Relaxed structures from a DFT study of a free-standing 1.75 nm thick (100) film of W (Im-3m); 11 atomic layers

They can include metastable forms, forms that only their symmetry keeps from distorting, and reference structures, such as a clean host or a free molecule. Many lattices were held, and may come from another functional.

A film (11 W atoms), relaxed in PBEsol:
11
Lattice="3.1728 0 0 0 3.1728 0 0 0 30.9" pbc="T T F"
W 0 0 7.761
W 1.586 1.586 9.142
W 0 0 10.756
W 1.586 1.586 12.306
W 0 0 13.884
W 1.586 1.586 15.45
W 0 0 17.016
W 1.586 1.586 18.594
W 0 0 20.144
W 1.586 1.586 21.758
W 0 0 23.139

A film (11 W atoms), relaxed in r2SCAN:
11
Lattice="3.1728 0 0 0 3.1728 0 0 0 30.9" pbc="T T F"
W 0 0 7.684
W 1.586 1.586 9.08
W 0 0 10.713
W 1.586 1.586 12.274
W 0 0 13.869
W 1.586 1.586 15.45
W 0 0 17.031
W 1.586 1.586 18.626
W 0 0 20.187
W 1.586 1.586 21.82
W 0 0 23.216
